Relaxed point defects in SrIn2As2 (P63/mmc)

Each is one defect in a periodic cell, named by the atoms that it adds and removes. Nearby atoms may have rearranged, and its site needn't be the most stable one. Unless it was free, the lattice is the bulk crystal's, which may come from another functional.

One In vacancy (As28In27Sr14, charge -3), relaxed in r2SCAN:
69
Lattice="-8.5015 7.3625 0 -10.6268 -3.6812 0 -2.1254 3.6812 18.2193" pbc="T T T"
As -10.626 -1.224 1.981
As -6.373 -1.225 1.984
As -17.005 2.459 1.992
As -12.753 2.465 1.982
As -8.498 2.464 1.974
As -4.253 2.464 1.975
As -10.626 6.148 1.984
In -14.886 1.235 3.163
In -10.634 1.235 3.159
In -6.386 1.236 3.161
In -2.14 1.24 3.166
In -17.015 4.915 3.166
In -12.758 4.915 3.173
In -8.514 4.91 3.164
In -14.891 1.231 5.976
In -10.637 1.228 5.971
In -6.383 1.23 5.974
In -2.138 1.23 5.979
In -17.01 4.911 5.977
In -12.761 4.911 5.988
In -8.518 4.905 5.977
As -10.627 -1.225 7.136
As -12.748 2.446 7.144
As -8.498 2.447 7.148
As -14.885 6.141 7.147
As -6.385 6.136 7.146
As -4.252 2.463 7.15
As -10.621 6.146 7.15
Sr -12.713 -0.024 9.246
Sr -14.865 3.67 9.192
Sr -10.62 3.689 9.199
Sr -6.381 3.681 9.186
Sr -12.767 7.36 9.203
Sr -8.547 -0.03 9.255
Sr -8.503 7.41 9.259
As -14.868 1.201 11.137
As -10.629 1.23 11.092
As -6.409 1.235 11.139
As -16.983 4.898 11.085
As -12.743 4.904 11.134
As -8.48 4.929 11.144
As -10.637 8.589 11.09
In -14.92 6.092 12.249
In -12.678 2.42 12.25
In -8.575 2.434 12.258
In -4.196 2.397 12.258
In -10.62 6.208 12.25
In -6.333 6.211 12.256
In -19.109 6.137 14.377
In -12.703 2.438 15.057
In -4.222 2.415 15.058
In -8.539 2.451 15.06
In -14.896 6.106 15.057
In -10.622 6.178 15.056
In -6.339 6.178 15.057
As -10.627 1.213 16.242
As -17.008 4.915 16.24
As -12.746 4.907 16.229
As -8.489 4.924 16.222
As -4.242 4.891 16.226
As -14.897 8.591 16.226
As -10.617 8.599 16.24
Sr -21.228 7.349 18.141
Sr -17.033 7.346 18.141
Sr -8.504 7.397 18.133
Sr -14.877 3.683 18.163
Sr -10.622 3.681 18.165
Sr -6.378 3.684 18.178
Sr -12.754 7.369 18.164

One In vacancy (As28In27Sr14, charge -2, atomic moments summing to 0.5 μB), relaxed in r2SCAN:
69
Lattice="-8.5015 7.3625 0 -10.6268 -3.6812 0 -2.1254 3.6812 18.2193" pbc="T T T"
As -10.625 -1.224 1.97
As -6.376 -1.226 1.979
As -17.004 2.459 1.98
As -12.753 2.462 1.974
As -8.5 2.464 1.969
As -4.254 2.463 1.973
As -10.623 6.141 1.98
In -14.888 1.234 3.165
In -10.636 1.234 3.158
In -6.39 1.235 3.162
In -2.137 1.237 3.161
In -17.016 4.914 3.166
In -12.762 4.913 3.175
In -8.512 4.911 3.172
In -14.894 1.236 5.975
In -10.641 1.229 5.968
In -6.382 1.23 5.972
In -2.139 1.23 5.971
In -17.015 4.914 5.975
In -12.766 4.913 5.989
In -8.522 4.9 5.982
As -10.63 -1.224 7.126
As -12.75 2.445 7.134
As -8.498 2.44 7.137
As -4.247 2.467 7.135
As -14.891 6.144 7.137
As -10.622 6.149 7.14
As -6.391 6.14 7.135
Sr -12.709 -0.026 9.238
Sr -8.556 -0.033 9.25
Sr -14.876 3.672 9.174
Sr -10.617 3.687 9.178
Sr -6.381 3.684 9.154
Sr -12.764 7.37 9.183
Sr -8.496 7.421 9.251
As -14.869 1.195 11.119
As -10.633 1.233 11.103
As -6.415 1.241 11.119
As -16.982 4.902 11.106
As -12.746 4.906 11.113
As -8.474 4.936 11.128
As -10.631 8.589 11.112
In -12.686 2.428 12.218
In -8.574 2.446 12.227
In -4.207 2.395 12.227
In -14.91 6.098 12.221
In -10.624 6.198 12.223
In -6.326 6.205 12.23
In -19.119 6.13 14.871
In -4.252 2.441 15.024
In -12.744 2.461 15.019
In -8.489 2.467 15.024
In -14.851 6.136 15.021
In -10.617 6.123 15.023
In -6.341 6.126 15.027
As -10.626 1.223 16.199
As -16.998 4.912 16.195
As -12.749 4.906 16.241
As -8.489 4.915 16.236
As -4.242 4.895 16.239
As -14.884 8.591 16.238
As -10.624 8.586 16.203
Sr -12.745 -0.003 18.181
Sr -14.875 3.679 18.187
Sr -10.619 3.686 18.188
Sr -6.374 3.682 18.203
Sr -17.008 7.361 18.181
Sr -12.755 7.367 18.19
Sr -8.498 7.372 18.176

One As vacancy (As27In28Sr14, charge -1), relaxed in r2SCAN:
69
Lattice="-8.5015 7.3625 0 -10.6268 -3.6812 0 -2.1254 3.6812 18.2193" pbc="T T T"
Sr -12.808 -0.038 0.011
Sr -8.414 0.043 0.029
Sr -8.57 7.316 0.03
Sr -4.234 0.016 0.097
Sr -10.636 3.641 0.068
Sr -14.865 3.669 0.083
Sr -6.39 3.747 0.057
As -6.35 -1.273 2.03
As -12.649 2.274 2.044
As -8.451 2.48 1.999
As -4.285 2.533 1.998
As -10.673 6.084 2.008
As -17.069 2.672 2.058
In -1.765 1.413 2.799
In -8.776 -1.993 3.11
In -10.348 0.813 3.093
In -6.329 1.238 3.136
In -8.52 4.95 3.145
In -14.925 1.289 3.157
In -12.708 4.77 3.165
In -2.116 1.256 5.712
In -14.917 1.226 5.947
In -10.647 1.174 5.898
In -6.381 1.23 5.927
In -12.767 4.889 5.948
In -8.542 4.902 5.936
In -17.089 4.952 5.914
As -12.756 2.428 7.115
As -8.514 2.441 7.102
As -4.24 2.44 7.087
As -14.896 6.129 7.096
As -10.647 6.165 7.084
As -6.405 6.161 7.1
As -10.675 -1.238 7.185
Sr -12.771 -0.011 9.092
Sr -8.518 -0.004 9.08
Sr -14.889 3.681 9.073
Sr -10.633 3.684 9.056
Sr -6.382 3.678 9.058
Sr -12.757 7.367 9.064
Sr -8.528 7.362 9.085
As -14.893 1.228 11.096
As -10.635 1.232 11.097
As -6.39 1.222 11.1
As -17.009 4.909 11.107
As -12.759 4.904 11.091
As -8.511 4.898 11.098
As -10.642 8.579 11.116
In -8.503 2.448 12.283
In -12.752 2.451 12.265
In -4.26 2.452 12.27
In -19.129 6.14 12.27
In -14.866 6.13 12.279
In -10.626 6.121 12.279
In -6.381 6.133 12.267
In -12.745 2.442 15.069
In -8.5 2.443 15.096
In -4.268 2.441 15.07
In -19.137 6.144 15.08
In -14.865 6.135 15.091
In -10.622 6.113 15.087
In -6.368 6.138 15.068
As -17.009 4.912 16.248
As -4.258 4.896 16.238
As -10.648 8.585 16.242
As -10.649 1.229 16.294
As -12.75 4.872 16.284
As -8.49 4.913 16.261
As -14.884 8.586 16.276

One As vacancy (As27In28Sr14, charge -3), relaxed in r2SCAN:
69
Lattice="-8.5015 7.3625 0 -10.6268 -3.6812 0 -2.1254 3.6812 18.2193" pbc="T T T"
Sr -12.781 0.025 0.133
Sr -4.206 0.007 0.141
Sr -14.911 3.712 0.13
Sr -10.645 3.65 0.138
Sr -6.378 3.674 0.12
Sr -8.502 7.326 0.145
Sr -8.484 0.02 0.161
As -6.353 -1.193 2.017
As -16.993 2.437 2.02
As -4.244 2.431 2.021
As -12.798 2.483 2.026
As -8.517 2.468 2.036
As -10.63 6.1 2.028
In -8.951 -2.173 2.827
In -1.674 1.515 2.843
In -10.68 0.701 2.866
In -14.905 1.21 3.139
In -6.383 1.252 3.132
In -12.77 4.917 3.149
In -8.501 4.902 3.137
In -10.647 1.189 5.742
In -2.079 1.266 5.735
In -17.066 4.952 5.726
In -14.899 1.23 5.937
In -6.38 1.232 5.93
In -12.767 4.912 5.939
In -8.51 4.908 5.934
As -12.746 2.445 7.114
As -8.518 2.444 7.106
As -4.231 2.439 7.107
As -14.898 6.132 7.108
As -10.629 6.16 7.102
As -6.383 6.17 7.106
As -10.625 -1.221 7.159
Sr -12.745 -0.005 9.047
Sr -8.509 -0.001 9.047
Sr -14.885 3.691 9.046
Sr -10.625 3.678 9.04
Sr -6.375 3.686 9.035
Sr -12.748 7.364 9.049
Sr -8.503 7.377 9.045
As -14.882 1.228 11.091
As -10.627 1.225 11.1
As -6.376 1.224 11.103
As -17.002 4.907 11.114
As -12.749 4.906 11.096
As -8.501 4.904 11.103
As -10.63 8.582 11.112
In -8.494 2.449 12.29
In -12.745 2.45 12.273
In -4.244 2.457 12.286
In -19.122 6.135 12.29
In -14.86 6.13 12.292
In -10.616 6.127 12.296
In -6.367 6.129 12.293
In -8.494 2.445 15.108
In -12.744 2.451 15.084
In -4.246 2.458 15.103
In -19.13 6.139 15.109
In -14.861 6.13 15.109
In -10.611 6.122 15.115
In -6.363 6.132 15.113
As -10.648 1.236 16.283
As -17.004 4.912 16.271
As -12.748 4.88 16.287
As -8.496 4.89 16.282
As -4.23 4.914 16.284
As -14.876 8.585 16.273
As -10.638 8.586 16.273

One As vacancy (As27In28Sr14, charge -2, atomic moments summing to 0.5 μB), relaxed in r2SCAN:
69
Lattice="-8.5015 7.3625 0 -10.6268 -3.6812 0 -2.1254 3.6812 18.2193" pbc="T T T"
Sr -12.787 -0.004 0.088
Sr -8.448 0.033 0.098
Sr -4.222 0.012 0.122
Sr -10.64 3.65 0.108
Sr -14.883 3.689 0.109
Sr -6.385 3.714 0.093
Sr -8.533 7.329 0.099
As -6.354 -1.233 2.022
As -12.738 2.39 2.035
As -17.032 2.541 2.035
As -8.491 2.473 2.022
As -4.271 2.478 2.011
As -10.653 6.098 2.026
In -1.724 1.468 2.824
In -8.867 -2.097 2.959
In -10.533 0.739 2.951
In -14.924 1.246 3.147
In -6.364 1.242 3.136
In -8.515 4.919 3.143
In -12.75 4.851 3.157
In -2.098 1.26 5.726
In -10.647 1.176 5.804
In -17.076 4.952 5.814
In -14.907 1.228 5.94
In -6.381 1.23 5.929
In -12.768 4.901 5.943
In -8.524 4.905 5.934
As -12.748 2.435 7.108
As -8.52 2.44 7.097
As -4.236 2.44 7.096
As -14.898 6.129 7.101
As -10.637 6.162 7.091
As -6.392 6.166 7.102
As -10.646 -1.228 7.167
Sr -10.628 3.68 9.048
Sr -6.38 3.682 9.043
Sr -12.755 -0.009 9.067
Sr -8.512 -0.002 9.063
Sr -14.884 3.685 9.057
Sr -12.751 7.366 9.056
Sr -8.514 7.37 9.064
As -14.885 1.228 11.091
As -10.629 1.227 11.099
As -6.381 1.224 11.099
As -17.002 4.907 11.11
As -12.752 4.905 11.092
As -8.504 4.901 11.1
As -10.634 8.581 11.114
In -8.496 2.449 12.286
In -12.746 2.451 12.268
In -4.249 2.455 12.278
In -19.123 6.137 12.281
In -14.861 6.132 12.284
In -10.618 6.125 12.287
In -6.37 6.131 12.279
In -12.743 2.448 15.078
In -8.496 2.446 15.104
In -4.253 2.452 15.089
In -19.131 6.141 15.099
In -14.861 6.134 15.1
In -10.616 6.12 15.103
In -6.363 6.137 15.093
As -10.647 1.234 16.293
As -17.001 4.913 16.265
As -12.748 4.878 16.289
As -8.492 4.903 16.275
As -4.242 4.909 16.268
As -14.878 8.588 16.276
As -10.642 8.589 16.264

One interstitial Sr atom (As28In28Sr15, charge +2), relaxed in r2SCAN:
71
Lattice="-8.5015 7.3625 0 -10.6268 -3.6812 0 -2.1254 3.6812 18.2193" pbc="T T T"
As -6.246 -1.179 1.862
As -8.521 2.32 1.869
As -12.757 2.45 1.931
As -4.37 2.533 1.86
As -10.633 -1.284 2.077
As -17.049 2.495 2.062
As -10.579 6.161 2.069
In -10.68 1.211 3.13
In -6.388 1.226 3.118
In -14.889 1.271 3.128
In -2.416 1.37 3.077
In -8.51 4.606 3.079
In -12.73 4.878 3.127
In -16.742 5.065 3.074
Sr -8.51 7.377 4.523
In -10.677 1.215 5.913
In -6.384 1.232 5.923
In -14.886 1.28 5.915
In -12.725 4.883 5.914
In -2.414 1.383 5.967
In -8.507 4.609 5.967
In -16.732 5.076 5.966
As -10.63 -1.282 6.966
As -10.577 6.167 6.975
As -6.422 6.183 6.981
As -12.751 2.455 7.116
As -8.516 2.325 7.178
As -4.369 2.543 7.187
As -14.739 6.193 7.183
Sr -12.735 0.013 9.11
Sr -14.872 3.668 9.112
Sr -10.641 3.692 9.115
Sr -8.503 7.367 9.103
Sr -8.5 -0.044 9.158
Sr -6.419 3.712 9.168
Sr -12.709 7.391 9.171
As -14.873 1.23 11.067
As -10.618 1.227 11.065
As -6.375 1.229 11.073
As -16.996 4.893 11.074
As -12.748 4.914 11.069
As -8.516 4.923 11.082
As -10.608 8.604 11.076
In -12.735 2.456 12.231
In -8.492 2.457 12.238
In -4.238 2.46 12.231
In -19.103 6.139 12.242
In -14.863 6.134 12.238
In -10.623 6.148 12.25
In -6.364 6.129 12.247
In -12.728 2.45 15.015
In -8.494 2.444 15.022
In -4.247 2.456 15.013
In -19.118 6.119 15.022
In -14.867 6.125 15.023
In -10.625 6.132 15.03
In -6.362 6.127 15.03
As -10.625 1.202 16.192
As -17 4.899 16.197
As -12.751 4.899 16.2
As -8.505 4.903 16.188
As -4.229 4.912 16.19
As -14.877 8.585 16.19
As -10.644 8.596 16.19
Sr -10.63 3.631 18.105
Sr -6.34 3.698 18.091
Sr -8.545 7.383 18.099
Sr -12.753 -0.003 18.168
Sr -14.866 3.686 18.159
Sr -16.999 7.338 18.15
Sr -12.773 7.365 18.152

One interstitial Sr atom (As28In28Sr15, charge +1, atomic moments summing to 0.5 μB), relaxed in r2SCAN:
71
Lattice="-8.5015 7.3625 0 -10.6268 -3.6812 0 -2.1254 3.6812 18.2193" pbc="T T T"
As -6.204 -1.171 1.845
As -4.409 2.543 1.845
As -8.535 2.31 1.864
As -12.754 2.45 1.936
As -17.048 2.49 2.048
As -10.638 -1.289 2.057
As -10.567 6.154 2.057
In -10.684 1.196 3.125
In -6.397 1.224 3.113
In -14.898 1.271 3.122
In -2.428 1.393 3.063
In -8.503 4.606 3.07
In -12.712 4.886 3.124
In -16.73 5.088 3.06
Sr -8.506 7.389 4.518
In -10.681 1.201 5.915
In -6.391 1.227 5.927
In -14.897 1.275 5.918
In -12.709 4.891 5.918
In -2.422 1.399 5.978
In -8.498 4.611 5.975
In -16.726 5.095 5.977
As -10.634 -1.284 6.989
As -10.564 6.16 6.99
As -6.419 6.18 6.998
As -12.753 2.452 7.109
As -8.528 2.314 7.178
As -4.403 2.548 7.202
As -14.704 6.196 7.2
Sr -8.494 -0.054 9.145
Sr -12.742 0.008 9.094
Sr -14.87 3.668 9.094
Sr -10.642 3.69 9.101
Sr -8.5 7.37 9.086
Sr -6.435 3.714 9.168
Sr -12.697 7.397 9.17
As -14.872 1.233 11.063
As -10.618 1.224 11.058
As -6.379 1.226 11.073
As -16.994 4.887 11.069
As -12.748 4.911 11.066
As -8.521 4.928 11.084
As -10.607 8.603 11.078
In -12.731 2.453 12.232
In -8.496 2.457 12.237
In -4.24 2.459 12.228
In -19.099 6.134 12.239
In -14.865 6.127 12.236
In -6.363 6.127 12.249
In -10.627 6.147 12.253
In -12.725 2.447 15.019
In -8.495 2.441 15.024
In -4.251 2.456 15.011
In -19.115 6.116 15.022
In -14.865 6.122 15.024
In -10.629 6.132 15.036
In -6.362 6.127 15.035
As -10.622 1.199 16.194
As -16.998 4.901 16.204
As -12.753 4.897 16.208
As -8.507 4.901 16.19
As -4.225 4.912 16.188
As -14.877 8.583 16.191
As -10.649 8.603 16.188
Sr -10.624 3.622 18.12
Sr -6.322 3.707 18.093
Sr -8.561 7.388 18.1
Sr -12.752 0 18.186
Sr -14.873 3.68 18.177
Sr -16.998 7.34 18.17
Sr -12.774 7.366 18.162

One interstitial In atom (As28In29Sr14, charge -1), loosely relaxed in r2SCAN:
71
Lattice="-8.5015 7.3625 0 -10.6268 -3.6812 0 -2.1254 3.6812 18.2193" pbc="T T T"
Sr -4.339 -0.004 0.047
Sr -10.626 3.716 0.019
Sr -6.344 3.791 0.008
Sr -12.702 -0.067 0.077
In -8.452 -2.305 0.66
As -12.676 2.417 2.027
As -16.971 2.523 2.042
As -8.487 2.538 2.02
As -4.31 2.466 1.956
As -10.626 6.163 2.004
As -10.601 -1.268 2.091
As -6.374 -1.253 2.131
In -14.869 1.244 3.171
In -10.566 1.258 3.178
In -6.398 1.274 3.179
In -2.207 1.287 3.185
In -12.688 4.922 3.198
In -8.491 4.999 3.191
In -17.018 4.897 3.539
In -14.856 1.179 5.972
In -10.626 1.207 5.97
In -6.383 1.239 5.98
In -2.185 1.16 5.987
In -12.727 4.845 5.992
In -8.562 4.88 5.984
In -17.019 4.879 6.247
As -10.685 -1.237 7.183
As -12.734 2.404 7.18
As -8.507 2.421 7.174
As -4.256 2.429 7.189
As -14.839 6.135 7.17
As -10.649 6.1 7.219
As -6.376 6.056 7.179
Sr -8.512 -0.01 9.121
Sr -10.63 3.639 9.137
Sr -14.858 3.652 9.085
Sr -6.395 3.651 9.113
Sr -8.515 7.334 9.104
Sr -12.75 7.351 9.125
Sr -12.758 -0.02 9.151
As -14.903 1.203 11.042
As -16.991 4.884 11.025
As -10.632 1.21 11.125
As -6.373 1.219 11.053
As -12.764 4.904 11.054
As -8.513 4.907 11.06
As -10.627 8.568 11.074
In -4.243 2.439 12.217
In -12.79 2.452 12.224
In -8.473 2.452 12.232
In -19.104 6.082 12.23
In -14.882 6.127 12.194
In -10.631 6.111 12.212
In -6.369 6.123 12.193
In -12.814 2.474 14.998
In -8.472 2.49 15.009
In -4.236 2.462 14.998
In -19.093 6.094 15.006
In -10.643 6.117 14.987
In -6.344 6.144 14.965
In -14.904 6.171 14.97
As -10.653 1.247 15.993
As -16.964 4.866 16.182
As -4.305 4.917 16.198
As -12.842 4.955 16.159
As -8.451 4.977 16.151
As -10.628 8.549 16.165
As -14.855 8.622 16.179
Sr -10.634 4.184 18.009
Sr -10.875 10.899 18.047
Sr -16.68 7.17 18.108

One interstitial In atom (As28In29Sr14, charge -3), relaxed in r2SCAN:
71
Lattice="-8.5015 7.3625 0 -10.6268 -3.6812 0 -2.1254 3.6812 18.2193" pbc="T T T"
Sr -4.177 0.046 0.014
Sr -19.109 3.689 0.047
Sr -6.402 3.67 0.046
Sr -14.964 3.689 0.063
As -10.61 -1.218 1.89
As -6.297 -1.162 1.866
As -12.853 2.445 1.893
As -8.672 2.361 1.852
As -4.18 2.506 1.89
As -17.06 2.425 1.961
As -10.59 6.102 2.013
In -6.413 1.412 3.023
In -14.974 1.227 3.09
In -10.824 1.174 3.106
In -8.455 4.728 3.074
In -12.808 4.862 3.106
In -8.389 -0.83 3.666
In -3.565 0.516 3.768
In -8.593 7.808 3.77
In -6.331 1.176 5.847
In -10.547 1.145 5.908
In -14.847 1.173 5.917
In -16.96 4.725 5.854
In -12.715 4.915 5.91
In -8.463 4.898 5.885
In -1.994 1.3 5.968
As -12.718 2.415 7.099
As -8.466 2.412 7.092
As -14.801 6.122 7.106
As -10.568 6.1 7.111
As -10.501 -1.238 7.228
As -4.247 2.45 7.173
As -6.338 6.017 7.167
Sr -12.71 -0.014 9.04
Sr -10.589 3.641 9.021
Sr -14.837 3.658 9.016
Sr -12.689 7.347 9.029
Sr -8.45 7.329 9.041
Sr -8.411 -0.016 9.064
Sr -6.359 3.626 9.09
As -14.843 1.211 11.069
As -10.585 1.202 11.065
As -6.332 1.193 11.088
As -16.961 4.875 11.061
As -12.719 4.887 11.055
As -8.477 4.887 11.073
As -10.591 8.567 11.054
In -12.701 2.435 12.225
In -8.46 2.428 12.24
In -4.197 2.431 12.235
In -19.082 6.105 12.22
In -14.832 6.095 12.248
In -10.591 6.114 12.237
In -6.333 6.113 12.242
In -4.237 2.435 15.03
In -12.726 2.456 15.019
In -8.481 2.453 15.034
In -19.109 6.111 15.017
In -14.867 6.125 15.045
In -10.599 6.139 15.038
In -6.351 6.136 15.04
As -10.623 1.204 16.171
As -17.005 4.907 16.214
As -12.734 4.908 16.198
As -8.48 4.902 16.198
As -4.219 4.898 16.179
As -14.887 8.586 16.207
As -10.622 8.589 16.205
Sr -10.601 3.634 18.178
Sr -14.851 3.687 18.192
Sr -12.794 7.388 18.208

One interstitial In atom (As28In29Sr14, charge -2, atomic moments summing to 0.5 μB), relaxed in r2SCAN:
71
Lattice="-8.5015 7.3625 0 -10.6268 -3.6812 0 -2.1254 3.6812 18.2193" pbc="T T T"
Sr -19.101 3.678 0.009
Sr -14.941 3.672 0.043
Sr -6.4 3.675 0.038
As -6.241 -1.161 1.849
As -10.619 -1.23 1.888
As -8.654 2.346 1.862
As -12.827 2.432 1.927
As -4.207 2.499 1.905
As -17.063 2.443 1.977
As -10.568 6.112 2.015
In -6.418 1.396 3.04
In -14.975 1.233 3.091
In -10.783 1.163 3.119
In -8.45 4.718 3.081
In -12.769 4.852 3.118
In -8.361 -1.036 3.514
In -3.524 0.521 3.741
In -8.591 7.793 3.77
In -14.854 1.178 5.904
In -10.59 1.184 5.929
In -6.329 1.196 5.864
In -17.033 4.831 5.926
In -12.716 4.919 5.913
In -8.473 4.874 5.894
In -1.997 1.266 5.98
As -12.738 2.422 7.1
As -8.471 2.408 7.097
As -14.827 6.121 7.086
As -10.57 6.09 7.122
As -6.345 6.07 7.116
As -10.533 -1.203 7.241
As -4.245 2.445 7.153
Sr -10.596 3.639 9.043
Sr -14.845 3.664 9.033
Sr -12.701 7.343 9.035
Sr -12.73 -0.008 9.066
Sr -8.421 -0.009 9.096
Sr -6.359 3.651 9.077
Sr -8.46 7.335 9.064
As -14.851 1.215 11.071
As -10.59 1.203 11.073
As -6.331 1.205 11.08
As -16.962 4.881 11.066
As -12.724 4.892 11.052
As -8.476 4.889 11.07
As -10.599 8.568 11.057
In -12.707 2.443 12.226
In -8.458 2.432 12.241
In -4.202 2.436 12.24
In -19.089 6.103 12.226
In -14.83 6.107 12.248
In -10.593 6.115 12.235
In -6.339 6.116 12.246
In -4.232 2.435 15.035
In -12.721 2.458 15.018
In -8.472 2.451 15.034
In -19.109 6.105 15.021
In -14.866 6.128 15.044
In -10.598 6.133 15.034
In -6.347 6.138 15.04
As -10.615 1.201 16.168
As -17.001 4.905 16.215
As -12.736 4.907 16.198
As -8.477 4.905 16.194
As -4.213 4.905 16.178
As -14.879 8.584 16.214
As -10.622 8.58 16.205
Sr -10.592 3.636 18.149
Sr -14.858 3.688 18.199
Sr -6.292 3.74 18.195
Sr -12.787 7.381 18.213

One interstitial As atom (As29In28Sr14, charge +1), relaxed in r2SCAN:
71
Lattice="-8.5015 7.3625 0 -10.6268 -3.6812 0 -2.1254 3.6812 18.2193" pbc="T T T"
As -6.334 -1.205 1.923
As -8.534 2.452 1.947
As -4.407 2.53 1.92
As -10.706 -1.241 2.018
As -12.739 2.444 1.965
As -10.564 6.201 1.951
As -17.111 2.626 2.072
In -6.444 1.218 3.144
In -2.35 1.291 3.125
In -12.612 4.977 3.072
In -14.81 1.236 3.235
In -10.627 1.252 3.168
In -8.588 4.85 3.196
As -18.41 4.286 3.438
In -15.486 4.3 3.782
In -2.208 1.22 5.922
In -10.661 1.253 5.948
In -6.423 1.251 5.941
In -12.793 4.916 5.901
In -14.914 1.203 6.013
In -8.568 4.896 5.982
In -17.045 4.871 6.098
As -10.679 -1.234 7.059
As -8.536 2.448 7.136
As -12.783 2.474 7.104
As -14.887 6.167 7.127
As -10.666 6.151 7.108
As -4.296 2.434 7.155
As -6.425 6.094 7.151
Sr -12.788 0.009 9.108
Sr -8.536 0.01 9.118
Sr -14.897 3.686 9.125
Sr -10.662 3.691 9.107
Sr -6.418 3.661 9.15
Sr -12.774 7.367 9.145
Sr -8.551 7.362 9.132
As -14.911 1.237 11.09
As -10.66 1.233 11.082
As -6.411 1.219 11.105
As -17.034 4.916 11.081
As -12.782 4.914 11.095
As -8.54 4.916 11.093
As -10.657 8.602 11.099
In -12.772 2.459 12.25
In -19.146 6.145 12.25
In -8.528 2.459 12.251
In -4.276 2.464 12.252
In -14.902 6.126 12.267
In -10.65 6.14 12.264
In -6.405 6.146 12.251
In -12.771 2.483 15.034
In -8.519 2.477 15.037
In -4.278 2.483 15.034
In -19.151 6.162 15.035
In -6.417 6.172 15.042
In -14.898 6.144 15.059
In -10.658 6.144 15.05
As -10.651 1.255 16.204
As -17.052 4.94 16.237
As -12.782 4.911 16.244
As -8.535 4.93 16.222
As -4.29 4.947 16.191
As -14.902 8.611 16.205
As -10.664 8.615 16.201
Sr -12.799 0.056 18.106
Sr -14.957 3.699 18.184
Sr -10.636 3.683 18.212
Sr -6.38 3.71 18.171
Sr -17.009 7.419 18.171
Sr -12.779 7.383 18.174
Sr -8.584 7.39 18.154

One interstitial As atom (As29In28Sr14, charge +3), relaxed in r2SCAN:
71
Lattice="-8.5015 7.3625 0 -10.6268 -3.6812 0 -2.1254 3.6812 18.2193" pbc="T T T"
As -17.112 2.248 1.89
As -4 2.472 1.925
As -12.954 2.575 1.864
As -10.669 6.094 1.949
As -6.537 -1.124 2
As -8.488 2.28 2.009
As -10.562 -1.113 2.061
In -2.061 1.136 3.237
In -14.926 1.218 3.154
In -11.097 1.401 3.247
In -5.984 1.441 3.236
In -17.08 4.47 3.245
In -8.624 4.821 3.218
In -12.821 4.976 3.211
As -8.477 0.051 3.256
In -14.919 1.21 5.949
In -10.664 1.226 6.026
In -6.414 1.209 6.035
In -2.161 1.181 6.003
In -17.04 4.886 6.035
In -12.785 4.891 5.991
In -8.554 4.899 5.995
As -10.65 -1.234 7.08
As -12.801 2.437 7.109
As -8.529 2.429 7.091
As -4.267 2.442 7.098
As -14.915 6.123 7.09
As -10.661 6.103 7.143
As -6.405 6.1 7.108
Sr -12.782 -0.017 9.139
Sr -14.912 3.659 9.141
Sr -10.66 3.659 9.146
Sr -6.401 3.658 9.141
Sr -12.779 7.342 9.139
Sr -8.535 7.34 9.137
Sr -8.533 -0.019 9.157
As -14.905 1.2 11.08
As -10.656 1.202 11.087
As -6.398 1.212 11.081
As -17.032 4.887 11.078
As -12.786 4.892 11.082
As -8.525 4.885 11.075
As -10.659 8.576 11.073
In -12.776 2.436 12.222
In -8.518 2.43 12.229
In -19.154 6.106 12.234
In -14.903 6.12 12.229
In -10.639 6.119 12.22
In -6.39 6.112 12.229
In -4.266 2.428 12.254
In -12.791 2.449 14.994
In -8.524 2.425 15.003
In -4.267 2.429 15.043
In -19.17 6.1 15.012
In -14.911 6.15 15.007
In -10.625 6.14 14.995
In -6.379 6.115 15.004
As -12.776 4.926 16.139
As -10.689 1.204 16.155
As -17.036 4.897 16.176
As -8.513 4.881 16.154
As -4.272 4.899 16.203
As -14.925 8.582 16.221
As -10.649 8.557 16.232
Sr -14.861 3.74 18.036
Sr -10.665 3.667 17.989
Sr -6.387 3.684 18.121
Sr -2.17 3.657 18.132
Sr -8.478 7.275 18.081
Sr -17.131 7.354 18.069
Sr -12.81 7.352 18.127

One interstitial As atom (As29In28Sr14, charge -1), loosely relaxed in r2SCAN:
71
Lattice="-8.5015 7.3625 0 -10.6268 -3.6812 0 -2.1254 3.6812 18.2193" pbc="T T T"
Sr -8.7 -0.125 0.336
As -11.191 -1.505 1.273
As -6.209 -1.218 1.958
As -12.761 2.372 1.975
As -4.406 2.442 1.955
As -16.959 2.509 1.959
As -8.505 2.575 1.967
As -10.629 6.019 1.962
In -2.28 1.153 3.011
In -14.906 1.181 3.134
In -6.474 1.229 3.152
In -12.693 4.811 3.157
In -8.452 5.014 3.159
As -10.111 -0.98 3.321
In -10.561 1.622 3.338
In -16.533 4.785 3.325
In -2.092 1.258 5.833
In -14.885 1.23 5.947
In -6.391 1.231 5.957
In -12.753 4.915 5.96
In -8.469 4.935 5.964
In -10.63 1.395 6.083
In -16.856 4.848 6.066
As -10.578 -1.198 7.064
As -4.223 2.446 7.095
As -10.6 6.166 7.092
As -12.816 2.499 7.217
As -8.434 2.516 7.21
As -6.342 6.094 7.221
As -14.799 6.179 7.216
Sr -12.734 0.005 9.071
Sr -8.487 0.02 9.087
Sr -10.622 3.721 9.087
Sr -6.317 3.674 9.15
Sr -12.702 7.383 9.108
Sr -8.487 7.384 9.069
Sr -14.883 3.707 9.176
As -10.619 1.259 11.047
As -8.491 4.914 11.049
As -14.851 1.237 11.116
As -6.369 1.219 11.08
As -17.017 4.931 11.104
As -12.738 4.919 11.088
As -10.61 8.596 11.07
In -4.232 2.444 12.234
In -8.484 2.464 12.24
In -14.855 6.141 12.25
In -10.591 6.13 12.236
In -6.381 6.137 12.246
In -19.135 6.184 12.227
In -12.713 2.468 12.272
In -8.528 2.432 15.04
In -4.291 2.41 15.006
In -10.638 6.04 15.013
In -14.879 6.117 15.03
In -6.485 6.084 15.03
In -19.206 6.185 14.999
In -12.757 2.45 15.064
As -17.122 4.941 16.106
As -4.301 4.881 16.132
As -10.667 8.492 16.114
As -10.65 1.243 16.238
As -12.768 4.885 16.215
As -14.904 8.567 16.197
As -8.577 4.843 16.27
Sr -15.105 3.773 17.975
Sr -10.644 10.822 18.019
Sr -6.342 3.692 18.178
Sr -12.791 7.308 18.186
Sr -8.553 7.344 18.174
Sr -17.01 7.395 18.199
